Relaxed point defects in La2BiCuS5 (Pnma)

Each is one defect in a periodic cell, named by the atoms that it adds and removes. Nearby atoms may have rearranged, and its site needn't be the most stable one. Unless it was free, the lattice is the bulk crystal's, which may come from another functional.

S in place of one La atom (Bi12Cu12La23S61, charge -3), loosely relaxed in r2SCAN:
108
Lattice="0 -11.9939 0 -12.0602 0 0 0 0 -17.0747" pbc="T T T"
Cu -1.064 -11.567 -17.014
Cu -10.923 -0.99 -17.046
S -1.301 -8.502 -16.786
S -4.744 -6.953 -16.579
S -4.76 -11.028 -16.512
S -4.718 -3.009 -16.53
S -1.071 -1.457 -15.85
S -0.994 -4.973 -15.461
La -7.539 -6.997 -15.432
La -7.541 -3.031 -15.405
La -7.648 -11.016 -15.345
S -0.939 -9.928 -15.268
S -9.668 -8.91 -15.288
S -9.748 -5.047 -15.202
S -9.636 -1.108 -15.211
Bi -3.532 -9.173 -14.684
Bi -3.641 -5.066 -14.691
Bi -3.557 -1.077 -14.694
La -11.712 -7.299 -14.199
La -11.492 -2.931 -14.044
S -6.113 -8.994 -13.661
S -6.162 -1.068 -13.654
S -6.184 -5.044 -13.601
S -2.859 -7.07 -13.06
S -3.004 -3.05 -12.975
S -3.147 -11.079 -12.888
S -8.928 -7.035 -12.536
S -8.837 -3.031 -12.471
S -8.622 -11.002 -12.394
S -0.13 -5.049 -11.952
S -0.167 -8.969 -11.856
S -0.177 -1.094 -11.872
La -5.716 -11.042 -11.473
La -5.601 -7.039 -11.487
La -5.644 -3.022 -11.48
Bi -9.683 -9.041 -10.911
Bi -9.688 -5.051 -10.868
Bi -9.692 -0.981 -10.902
S -3.739 -9.013 -10.367
S -3.727 -5.039 -10.38
La -1.511 -11.018 -10.263
S -3.747 -1.047 -10.348
La -1.498 -7.03 -10.182
La -1.509 -3.031 -10.187
S -7.062 -5.033 -9.769
S -7.076 -8.999 -9.749
S -7.092 -1.034 -9.728
S -10.771 -11.009 -9.043
S -10.755 -7.011 -9.006
S -10.765 -3.017 -9.019
Cu -7.113 -7.012 -8.553
Cu -7.129 -3.045 -8.56
Cu -7.116 -11.005 -8.54
Cu -4.974 -8.999 -8.471
Cu -4.963 -5.002 -8.478
Cu -4.98 -0.983 -8.46
S -1.258 -9.021 -7.974
S -1.26 -5.022 -7.962
S -1.259 -0.976 -7.99
S -4.984 -10.987 -7.221
S -4.98 -7.006 -7.233
S -4.994 -2.996 -7.245
La -10.514 -8.995 -6.858
La -10.496 -5.003 -6.875
La -10.511 -0.998 -6.88
S -8.317 -10.986 -6.617
S -8.301 -7 -6.617
S -8.305 -2.997 -6.623
Bi -2.373 -10.988 -6.185
Bi -2.388 -7.01 -6.186
Bi -2.412 -2.98 -6.223
La -6.424 -8.995 -5.524
La -6.403 -4.998 -5.548
La -6.431 -0.984 -5.538
S -11.907 -10.976 -5.06
S -11.9 -7.006 -5.093
S -11.903 -2.97 -5.13
S -3.204 -4.977 -4.61
S -3.103 -9.005 -4.464
S -3.152 -1.002 -4.536
S -9.16 -8.995 -3.98
S -9.152 -4.983 -4.011
S -9.176 -0.981 -3.991
S -5.864 -10.981 -3.398
S -5.833 -6.999 -3.423
S -5.883 -2.983 -3.432
La -0.329 -4.941 -3.032
La -0.369 -0.978 -2.937
La -0.399 -8.977 -2.843
Bi -8.408 -10.986 -2.285
Bi -8.388 -6.977 -2.339
Bi -8.427 -2.971 -2.312
S -2.273 -6.841 -2.015
S -2.281 -3.009 -1.955
S -2.254 -11.069 -1.818
La -4.407 -8.989 -1.552
La -4.486 -4.969 -1.649
La -4.466 -1.003 -1.634
S -10.949 -6.877 -1.328
S -11.012 -2.964 -1.265
S -11.003 -10.977 -1.184
S -7.231 -9.007 -0.563
S -7.3 -4.976 -0.568
S -7.259 -1.006 -0.555
Cu -10.753 -8.886 -0.168
Cu -1.194 -6.214 -0.171
Cu -10.882 -4.934 -0.087
Cu -1.165 -3.408 -0.038

S in place of one La atom (Bi12Cu12La23S61, charge -5), relaxed in r2SCAN:
108
Lattice="0 -11.9939 0 -12.0602 0 0 0 0 -17.0747" pbc="T T T"
Cu -1.06 -11.067 -17.016
Cu -1.183 -3.074 -17.028
S -4.68 -11.015 -16.58
S -4.65 -6.972 -16.596
S -4.72 -2.977 -16.59
S -1.122 -8.968 -15.936
S -9.559 -8.372 -15.889
S -1.046 -1.106 -15.874
S -1.024 -5.058 -15.818
La -7.387 -6.873 -15.47
La -7.533 -2.944 -15.422
S -9.73 -1.192 -15.253
S -9.738 -4.931 -15.231
La -8.23 -10.813 -15.054
Bi -3.592 -0.973 -14.776
Bi -3.621 -9.049 -14.737
Bi -3.56 -4.998 -14.706
La -11.543 -7.365 -14.141
La -11.662 -2.961 -14.128
S -10.678 -10.118 -13.7
S -6.202 -8.971 -13.667
S -6.101 -1.074 -13.659
S -6.139 -4.952 -13.612
S -2.848 -3.001 -13.062
S -3.012 -10.997 -13.019
S -3.027 -6.99 -13.032
S -8.838 -7.024 -12.554
S -8.861 -3.081 -12.467
S -8.227 -11.307 -12.22
S -0.16 -5.039 -11.967
S -0.129 -1.103 -11.866
S -0.464 -8.744 -11.697
La -5.545 -11.022 -11.462
La -5.696 -7.036 -11.502
La -5.656 -2.992 -11.497
Bi -9.845 -9.313 -11.404
Bi -9.733 -5.14 -10.873
Bi -9.674 -1.139 -10.846
S -3.797 -4.955 -10.377
S -3.709 -1.033 -10.366
La -1.491 -10.967 -10.306
S -3.781 -8.962 -10.332
La -1.51 -2.998 -10.222
La -1.638 -6.924 -10.08
S -7.168 -9.025 -9.815
S -7.108 -5.053 -9.772
S -7.046 -1.089 -9.681
S -10.791 -11.031 -9.079
S -10.82 -6.97 -8.999
S -10.777 -3.054 -9.009
Cu -7.186 -10.997 -8.594
Cu -7.204 -7.079 -8.606
Cu -5.152 -8.995 -8.512
Cu -5.043 -5.001 -8.476
Cu -7.123 -3.093 -8.546
Cu -4.962 -1.001 -8.472
S -1.301 -9.022 -7.974
S -1.277 -1.006 -7.985
S -1.301 -4.936 -7.923
S -5.017 -10.993 -7.243
S -5.021 -6.997 -7.232
S -4.995 -3.01 -7.216
La -10.531 -8.992 -6.987
La -10.529 -5.023 -6.851
La -10.541 -1.005 -6.885
S -8.349 -10.999 -6.648
S -8.332 -7.009 -6.645
S -8.333 -3.015 -6.627
Bi -2.413 -11.004 -6.239
Bi -2.436 -7.001 -6.199
Bi -2.417 -2.971 -6.205
La -6.482 -8.997 -5.554
La -6.461 -1.005 -5.57
La -6.47 -5.007 -5.539
S -11.919 -10.994 -5.128
S -11.933 -7.008 -5.131
S -11.916 -2.979 -5.105
S -3.187 -4.993 -4.556
S -3.151 -9.008 -4.545
S -3.158 -0.981 -4.519
S -9.176 -8.993 -3.986
S -9.158 -5.037 -3.994
S -9.17 -0.978 -4.009
S -5.866 -11.004 -3.47
S -5.918 -7.002 -3.433
S -5.892 -2.987 -3.45
La -0.396 -8.987 -3.013
La -0.418 -4.973 -3.001
La -0.393 -0.991 -2.954
Bi -8.447 -2.967 -2.329
Bi -8.356 -10.983 -2.249
Bi -8.437 -7.062 -2.241
S -2.308 -6.968 -1.994
S -2.238 -11.003 -1.916
S -2.297 -3.007 -1.932
La -4.412 -9.01 -1.67
La -4.479 -4.989 -1.675
La -4.478 -0.991 -1.648
S -11.11 -6.925 -1.404
S -10.989 -11.009 -1.294
S -11.034 -2.997 -1.312
S -7.106 -9.052 -0.623
S -7.248 -4.953 -0.594
S -7.292 -0.983 -0.583
Cu -11.205 -9.044 -0.132
Cu -10.981 -4.992 -0.059
Cu -1.161 -7.003 -0.031
Cu -11.037 -0.987 -0.019

S in place of one La atom (Bi12Cu12La23S61, charge -4, atomic moments summing to 0.6 μB), loosely relaxed in r2SCAN:
108
Lattice="0 -11.9939 0 -12.0602 0 0 0 0 -17.0747" pbc="T T T"
Cu -1.061 -11.06 -17.01
Cu -1.181 -3.068 -17.033
S -4.681 -6.975 -16.583
S -4.736 -2.988 -16.583
S -4.789 -10.997 -16.537
S -1.122 -8.96 -15.923
S -1.03 -1.098 -15.876
S -1.026 -5.042 -15.819
S -9.606 -8.588 -15.722
La -7.425 -6.905 -15.449
La -7.545 -2.985 -15.425
La -7.925 -10.946 -15.17
S -9.753 -4.979 -15.222
S -9.696 -1.171 -15.236
Bi -3.572 -0.976 -14.766
Bi -3.614 -9.051 -14.731
Bi -3.57 -4.997 -14.715
La -11.638 -7.252 -14.122
La -11.639 -2.929 -14.132
S -10.538 -9.916 -13.871
S -6.1 -1.084 -13.675
S -6.191 -8.974 -13.647
S -6.138 -4.98 -13.613
S -2.855 -2.998 -13.063
S -3.023 -11.006 -13.008
S -2.966 -6.992 -13.049
S -8.831 -6.99 -12.562
S -8.848 -3.079 -12.477
S -8.24 -11.317 -12.253
S -0.145 -5.028 -11.982
S -0.114 -1.078 -11.876
S -0.414 -8.82 -11.748
La -5.568 -11.041 -11.45
La -5.669 -7.04 -11.489
La -5.647 -2.996 -11.489
Bi -9.753 -9.256 -11.384
Bi -9.714 -5.106 -10.859
Bi -9.655 -1.121 -10.843
S -3.775 -4.971 -10.387
S -3.706 -1.038 -10.365
La -1.483 -10.986 -10.284
S -3.779 -8.977 -10.339
La -1.499 -3.004 -10.219
La -1.592 -6.945 -10.113
S -7.177 -9.026 -9.82
S -7.091 -5.054 -9.772
S -7.04 -1.089 -9.682
S -10.776 -11.022 -9.091
S -10.8 -6.988 -9.016
S -10.784 -3.056 -9.013
Cu -7.194 -10.999 -8.592
Cu -7.205 -7.078 -8.599
Cu -5.136 -8.995 -8.512
Cu -5.004 -4.998 -8.478
Cu -7.119 -3.095 -8.542
Cu -4.956 -1.001 -8.47
S -1.298 -9.019 -7.976
S -1.273 -1.004 -7.983
S -1.3 -4.956 -7.931
S -5.024 -10.99 -7.252
S -5.027 -6.998 -7.244
S -4.996 -3.01 -7.219
La -10.53 -9.003 -6.986
La -10.53 -5.015 -6.866
La -10.541 -1.003 -6.894
S -8.355 -11.002 -6.644
S -8.339 -7.004 -6.64
S -8.334 -3.01 -6.628
Bi -2.426 -11.002 -6.233
Bi -2.441 -7.004 -6.202
Bi -2.421 -2.976 -6.203
La -6.482 -9.001 -5.563
La -6.469 -5.004 -5.552
La -6.465 -0.996 -5.575
S -11.938 -11.002 -5.125
S -11.939 -7.004 -5.132
S -11.929 -2.981 -5.097
S -3.19 -4.993 -4.557
S -3.165 -9.009 -4.542
S -3.172 -0.984 -4.523
S -9.19 -8.995 -4.001
S -9.183 -5.008 -3.999
S -9.184 -0.98 -4.003
S -5.89 -10.995 -3.454
S -5.912 -7.003 -3.44
S -5.91 -2.98 -3.446
La -0.432 -8.992 -3.013
La -0.429 -4.986 -2.987
La -0.426 -0.991 -2.942
Bi -8.405 -10.98 -2.278
Bi -8.45 -7.031 -2.296
Bi -8.465 -2.97 -2.321
S -2.322 -6.972 -1.971
S -2.286 -10.999 -1.878
S -2.312 -3.007 -1.928
La -4.459 -9.007 -1.653
La -4.497 -4.981 -1.675
La -4.504 -0.988 -1.638
S -11.082 -6.949 -1.365
S -11.02 -11.002 -1.294
S -11.045 -2.998 -1.3
S -7.196 -9.007 -0.601
S -7.276 -4.976 -0.587
S -7.304 -0.972 -0.557
Cu -11.198 -8.99 -0.154
Cu -10.983 -4.99 -0.056
Cu -1.18 -7 -0.012
Cu -10.994 -0.977 -0.006

S in place of one Cu atom (Bi12Cu11La24S61, charge +1), loosely relaxed in r2SCAN:
108
Lattice="0 -11.9939 0 -12.0602 0 0 0 0 -17.0747" pbc="T T T"
Cu -1.073 -10.999 -17.027
Cu -1.076 -7.025 -17.031
Cu -1.071 -3 -17.027
S -4.758 -10.996 -16.52
S -4.774 -6.994 -16.527
S -4.766 -3.018 -16.527
S -1.034 -9.017 -15.795
S -1.023 -5.014 -15.829
S -1.025 -1.001 -15.807
La -7.547 -11.008 -15.404
La -7.569 -7.017 -15.43
La -7.566 -3.009 -15.433
S -9.757 -9.025 -15.2
S -9.757 -5.014 -15.209
S -9.751 -1.003 -15.202
Bi -3.6 -5.011 -14.771
Bi -3.63 -9.021 -14.717
Bi -3.612 -1.014 -14.729
La -11.615 -11.028 -14.114
La -11.64 -7.014 -14.123
La -11.653 -3.013 -14.101
S -6.159 -5.043 -13.666
S -6.159 -9.018 -13.582
S -6.15 -1.022 -13.63
S -2.85 -7.007 -13.069
S -2.814 -3.02 -13.092
S -2.902 -11.012 -13.049
S -8.987 -3.015 -12.567
S -8.818 -11 -12.476
S -8.978 -7.036 -12.543
S -0.132 -9.016 -11.969
S -0.133 -5.031 -11.963
S -0.1 -1.009 -11.959
La -5.499 -6.996 -11.554
La -5.53 -3.066 -11.561
La -5.625 -11.097 -11.433
Bi -9.748 -9.008 -10.872
Bi -9.657 -5.016 -10.896
Bi -9.608 -1.035 -10.851
S -3.75 -9.035 -10.427
S -3.681 -5.029 -10.392
S -3.703 -1.033 -10.424
La -1.55 -11.032 -10.185
La -1.516 -7.017 -10.165
La -1.494 -3.016 -10.188
S -7.031 -5.058 -9.911
S -6.985 -1.328 -9.892
S -7.119 -8.697 -9.61
S -10.787 -7.004 -9.052
S -10.781 -3.007 -9.052
S -10.955 -11.017 -9.003
S -7.653 -10.626 -8.957
Cu -7.104 -3.203 -8.583
Cu -7.151 -6.77 -8.463
Cu -4.928 -4.984 -8.49
Cu -4.959 -1 -8.522
Cu -4.766 -8.962 -8.416
S -1.351 -8.978 -7.983
S -1.259 -5 -7.97
S -1.336 -1.041 -7.967
S -4.945 -10.994 -7.309
S -4.961 -6.966 -7.268
S -4.958 -3.006 -7.285
S -8.23 -10.829 -6.947
La -10.645 -8.938 -6.869
La -10.614 -1.007 -6.895
La -10.495 -4.981 -6.846
S -8.297 -2.974 -6.678
S -8.326 -6.969 -6.577
Bi -2.449 -10.998 -6.182
Bi -2.396 -6.965 -6.161
Bi -2.408 -3.013 -6.183
La -6.441 -4.972 -5.554
La -6.304 -1.02 -5.571
La -6.279 -8.934 -5.516
S -11.91 -10.989 -5.08
S -11.922 -6.991 -5.059
S -11.911 -2.977 -5.078
S -3.21 -8.987 -4.535
S -3.157 -4.995 -4.492
S -3.213 -1.006 -4.537
S -9.03 -0.912 -4.172
S -9.065 -9.047 -4.112
S -9.186 -4.977 -3.994
S -5.873 -10.988 -3.427
S -5.881 -6.965 -3.408
S -5.881 -2.997 -3.426
La -0.46 -8.997 -2.939
La -0.426 -4.986 -2.944
La -0.469 -0.991 -2.942
Bi -8.421 -10.986 -2.373
Bi -8.431 -7.005 -2.368
Bi -8.426 -2.965 -2.376
S -2.32 -10.992 -1.855
S -2.31 -6.999 -1.858
S -2.312 -2.992 -1.854
La -4.509 -8.987 -1.626
La -4.509 -4.999 -1.642
La -4.511 -1.003 -1.631
S -11.027 -10.994 -1.291
S -11.022 -7.007 -1.276
S -11.019 -2.981 -1.277
S -7.352 -4.988 -0.591
S -7.313 -8.996 -0.538
S -7.304 -1.005 -0.532
Cu -10.972 -4.995 -0.052
Cu -10.985 -9.001 -0.042
Cu -10.982 -0.99 -0.042

S in place of one Bi atom (Bi11Cu12La24S61, charge +1), loosely relaxed in r2SCAN:
108
Lattice="0 -11.9939 0 -12.0602 0 0 0 0 -17.0747" pbc="T T T"
Cu -1.083 -10.994 -17.051
Cu -1.082 -6.99 -17.04
Cu -1.082 -3.008 -17.043
S -4.756 -10.994 -16.565
S -4.747 -6.949 -16.545
S -4.744 -3.038 -16.545
S -0.998 -9.011 -15.842
S -1.03 -4.998 -15.812
S -1 -0.985 -15.843
La -7.568 -10.99 -15.558
La -7.533 -7.009 -15.381
La -7.53 -2.983 -15.382
S -9.752 -8.997 -15.204
S -9.735 -4.998 -15.219
S -9.751 -0.993 -15.206
Bi -3.621 -8.983 -14.739
Bi -3.608 -4.994 -14.743
Bi -3.622 -1.014 -14.738
La -11.618 -10.996 -14.099
La -11.625 -6.994 -14.124
La -11.621 -3.003 -14.13
S -6.128 -9 -13.656
S -6.129 -0.99 -13.654
S -6.134 -5.001 -13.607
S -2.856 -10.995 -13.099
S -2.845 -7.008 -13.079
S -2.85 -2.981 -13.078
S -8.864 -10.994 -12.553
S -8.876 -6.996 -12.541
S -8.875 -2.998 -12.541
S -0.114 -8.989 -11.984
S -0.111 -4.996 -11.985
S -0.117 -1.008 -11.983
La -5.621 -10.992 -11.504
La -5.609 -7.001 -11.471
La -5.615 -3 -11.475
Bi -9.626 -9 -10.897
Bi -9.635 -4.996 -10.863
Bi -9.627 -0.996 -10.898
S -3.725 -8.993 -10.422
S -3.726 -4.999 -10.405
S -3.73 -1.001 -10.423
La -1.531 -10.992 -10.218
La -1.509 -6.991 -10.201
La -1.525 -3.005 -10.201
S -7.069 -8.992 -9.792
S -7.068 -1.006 -9.791
S -7.085 -5 -9.73
S -10.791 -10.994 -9.107
S -10.756 -6.984 -9.069
S -10.762 -3.006 -9.07
Cu -7.126 -10.995 -8.589
Cu -4.945 -8.971 -8.506
Cu -7.154 -7.026 -8.518
Cu -4.95 -4.997 -8.488
Cu -7.153 -2.974 -8.517
Cu -4.944 -1.021 -8.502
S -1.28 -8.993 -8.022
S -1.256 -4.994 -7.986
S -1.282 -0.999 -8.025
S -4.983 -10.992 -7.326
S -4.994 -6.985 -7.265
S -4.994 -3.009 -7.263
La -10.547 -9.024 -6.948
La -10.503 -4.996 -6.854
La -10.548 -0.968 -6.949
S -8.319 -10.995 -6.658
S -8.349 -7.078 -6.561
S -8.345 -2.918 -6.558
Bi -2.426 -10.994 -6.227
Bi -2.411 -6.988 -6.209
Bi -2.411 -3 -6.209
La -6.344 -9.035 -5.564
La -6.498 -5.01 -5.556
La -6.342 -0.956 -5.567
S -11.964 -10.991 -5.116
S -11.884 -7.047 -5.1
S -11.882 -2.94 -5.096
S -3.206 -9 -4.558
S -3.204 -0.991 -4.559
S -3.109 -4.996 -4.533
S -9.219 -4.996 -3.958
S -9.238 -9.307 -3.837
S -9.254 -0.684 -3.829
S -5.967 -10.997 -3.412
S -5.894 -6.988 -3.434
S -5.898 -3.006 -3.447
La -0.492 -8.977 -2.977
La -0.352 -4.994 -2.974
La -0.489 -1.007 -2.977
S -8.842 -10.992 -2.706
Bi -8.398 -6.999 -2.235
Bi -8.396 -2.995 -2.235
S -2.282 -10.992 -1.883
S -2.296 -7.002 -1.884
S -2.291 -2.99 -1.888
La -4.579 -9 -1.652
La -4.441 -4.993 -1.688
La -4.572 -1 -1.658
S -10.974 -10.991 -1.318
S -11.02 -7.013 -1.252
S -11.019 -2.977 -1.251
S -7.334 -4.998 -0.631
S -7.325 -8.912 -0.512
S -7.32 -1.08 -0.514
Cu -10.986 -9.087 -0.052
Cu -10.983 -0.903 -0.053
Cu -10.986 -4.996 -0.042

La in place of one S atom (Bi12Cu12La25S59, charge +1), loosely relaxed in r2SCAN:
108
Lattice="0 -11.9939 0 -12.0602 0 0 0 0 -17.0747" pbc="T T T"
Cu -1.054 -2.996 -17.033
Cu -2.292 -10.945 -16.691
Cu -10.4 -2.339 -16.702
S -4.565 -11.013 -16.609
S -4.67 -6.958 -16.508
S -4.693 -3.007 -16.508
S -1.008 -9.12 -15.881
S -1.025 -5.043 -15.854
S -1.128 -1.047 -15.731
La -7.486 -10.977 -15.519
S -9.866 -9.197 -15.372
La -7.515 -7.001 -15.44
La -7.48 -3.014 -15.39
S -9.779 -4.959 -15.229
S -9.825 -0.956 -15.154
Bi -3.611 -5.01 -14.775
Bi -3.607 -8.933 -14.663
Bi -3.676 -1.077 -14.615
La -11.625 -7.03 -14.15
La -11.748 -3.047 -13.988
La -11.798 -10.976 -13.794
S -6.147 -9.013 -13.625
S -6.138 -5.011 -13.618
S -6.214 -0.988 -13.586
S -2.834 -6.985 -13.05
S -2.841 -10.991 -13.026
S -2.84 -3.024 -13.02
S -8.969 -7.034 -12.666
S -8.996 -10.997 -12.607
S -8.938 -3 -12.575
S -0.149 -5.051 -11.972
S -0.155 -8.942 -11.913
S -0.16 -1.042 -11.873
La -5.581 -10.995 -11.468
La -5.582 -6.997 -11.489
La -5.605 -3.016 -11.466
Bi -9.63 -8.993 -10.903
Bi -9.648 -5.014 -10.923
Bi -9.622 -1.017 -10.884
S -3.731 -8.991 -10.395
S -3.732 -5.006 -10.395
S -3.731 -1.009 -10.391
La -1.531 -6.991 -10.167
La -1.53 -3.016 -10.156
La -1.551 -10.998 -10.124
S -7.068 -8.994 -9.832
S -7.076 -5.017 -9.822
S -7.067 -0.997 -9.812
S -10.768 -10.988 -9.127
S -10.753 -6.984 -9.12
S -10.744 -3.035 -9.133
Cu -7.105 -10.991 -8.589
Cu -7.106 -7.003 -8.577
Cu -7.099 -3.007 -8.599
Cu -4.96 -8.992 -8.486
Cu -4.956 -4.995 -8.488
Cu -4.96 -0.997 -8.485
S -1.269 -8.97 -8.013
S -1.255 -5.003 -8.019
S -1.245 -1.018 -8.009
S -5.01 -10.989 -7.282
S -5.009 -7 -7.277
S -5.014 -2.985 -7.281
La -10.511 -8.982 -6.966
La -10.465 -5.006 -6.94
La -10.461 -1.006 -6.948
S -8.325 -10.958 -6.685
S -8.308 -3.002 -6.693
S -8.31 -7.025 -6.65
Bi -2.429 -3.009 -6.279
Bi -2.422 -10.967 -6.24
Bi -2.422 -6.982 -6.234
La -6.442 -4.983 -5.585
La -6.411 -9.03 -5.524
La -6.488 -0.942 -5.516
S -11.907 -10.937 -5.229
S -11.931 -6.915 -5.199
S -11.917 -3.061 -5.244
S -3.121 -8.992 -4.555
S -3.191 -4.985 -4.57
S -3.117 -0.993 -4.583
S -9.296 -8.873 -4.079
S -9.209 -0.991 -4.142
S -9.071 -4.95 -4.037
S -5.842 -10.979 -3.398
S -5.868 -6.981 -3.424
S -5.851 -2.97 -3.442
La -0.4 -1.018 -3.344
La -0.27 -8.855 -3.101
La -0.529 -4.969 -3.07
Bi -8.383 -2.837 -2.463
Bi -9.372 -10.638 -2.263
Bi -8.366 -6.869 -2.301
S -2.275 -7.013 -1.905
S -2.298 -2.963 -1.894
S -1.841 -11.036 -1.829
La -4.484 -9.002 -1.725
La -4.47 -4.993 -1.653
La -4.513 -0.976 -1.715
S -11.083 -2.888 -1.559
S -11.017 -6.685 -1.316
S -7.288 -4.986 -0.552
S -7.17 -8.896 -0.445
Cu -10.471 -8.676 -0.441
S -7.296 -1.051 -0.429
La -11.397 -11.389 -0.073
Cu -10.976 -4.715 -0.054
Cu -1.011 -7.114 -0.009

La in place of one S atom (Bi12Cu12La25S59, charge +3), relaxed in r2SCAN:
108
Lattice="0 -11.9939 0 -12.0602 0 0 0 0 -17.0747" pbc="T T T"
La -11.31 -10.996 -17.061
Cu -1.073 -7.032 -17.028
Cu -1.071 -2.977 -17.023
Cu -10.526 -7.89 -16.872
Cu -10.532 -2.11 -16.872
S -4.534 -10.996 -16.656
Cu -2.277 -10.992 -16.696
S -4.75 -7.006 -16.542
S -4.75 -2.989 -16.539
S -1.046 -9.049 -15.82
S -1.037 -5.005 -15.841
S -1.045 -0.956 -15.819
La -7.431 -10.996 -15.454
La -7.53 -6.989 -15.42
La -7.531 -3.002 -15.42
S -9.848 -9.128 -15.238
S -9.787 -4.997 -15.198
S -9.848 -0.869 -15.241
Bi -3.655 -4.998 -14.786
Bi -3.642 -8.92 -14.659
Bi -3.64 -1.078 -14.66
La -11.731 -6.969 -14.023
La -11.73 -3.035 -14.021
La -11.895 -10.998 -13.728
S -6.166 -9.007 -13.622
S -6.158 -4.997 -13.641
S -6.166 -0.991 -13.624
S -2.841 -6.964 -13.073
S -2.836 -3.034 -13.075
S -2.848 -10.995 -13.038
S -9.031 -10.997 -12.635
S -8.965 -7.02 -12.622
S -8.965 -2.979 -12.619
S -0.188 -8.944 -11.868
S -0.171 -5.002 -11.949
S -0.188 -1.058 -11.868
La -5.584 -10.993 -11.46
La -5.624 -6.984 -11.479
La -5.623 -3.008 -11.479
Bi -9.627 -8.992 -10.893
Bi -9.653 -5 -10.918
Bi -9.627 -1.008 -10.891
S -3.74 -8.983 -10.417
S -3.751 -4.998 -10.42
S -3.739 -1.013 -10.418
La -1.58 -10.996 -10.085
La -1.561 -6.982 -10.144
La -1.56 -3.017 -10.143
S -7.074 -9.002 -9.82
S -7.092 -4.998 -9.81
S -7.074 -0.994 -9.82
S -10.781 -10.996 -9.117
S -10.761 -6.98 -9.132
S -10.76 -3.018 -9.133
Cu -7.109 -10.995 -8.582
Cu -7.111 -7 -8.589
Cu -7.11 -2.996 -8.589
Cu -4.948 -8.999 -8.5
Cu -4.955 -4.998 -8.503
Cu -4.948 -0.997 -8.501
S -1.272 -8.975 -7.998
S -1.265 -4.998 -8.003
S -1.272 -1.021 -7.999
S -4.987 -10.995 -7.298
S -5.002 -7.011 -7.297
S -5.001 -2.985 -7.297
La -10.495 -8.989 -6.978
La -10.452 -4.997 -6.958
La -10.494 -1.007 -6.978
S -8.323 -10.995 -6.666
S -8.307 -7.029 -6.666
S -8.306 -2.97 -6.666
Bi -2.42 -6.996 -6.253
Bi -2.419 -2.999 -6.253
Bi -2.408 -10.995 -6.199
La -6.432 -9.036 -5.578
La -6.412 -5 -5.603
La -6.431 -0.963 -5.578
S -11.879 -10.993 -5.224
S -11.912 -6.913 -5.242
S -11.911 -3.082 -5.242
S -3.224 -4.999 -4.576
S -3.037 -8.999 -4.515
S -3.036 -0.998 -4.514
S -9.023 -4.999 -4.076
S -9.323 -8.959 -4.04
S -9.317 -1.042 -4.044
S -5.755 -10.996 -3.454
S -5.849 -7.018 -3.455
S -5.848 -2.981 -3.457
La -0.284 -1.093 -3.25
La -0.286 -8.901 -3.247
La -0.626 -4.997 -3.116
Bi -8.86 -10.997 -2.413
Bi -8.354 -6.976 -2.394
Bi -8.352 -3.022 -2.394
S -2.289 -7.033 -1.88
S -2.288 -2.969 -1.876
S -1.601 -10.999 -1.774
La -4.506 -8.992 -1.738
La -4.489 -5 -1.659
La -4.505 -1.012 -1.738
S -11.037 -3.169 -1.552
S -11.038 -6.823 -1.545
S -7.306 -5 -0.559
S -7.329 -9.019 -0.5
S -7.327 -0.986 -0.499
Cu -10.975 -4.988 -0.04
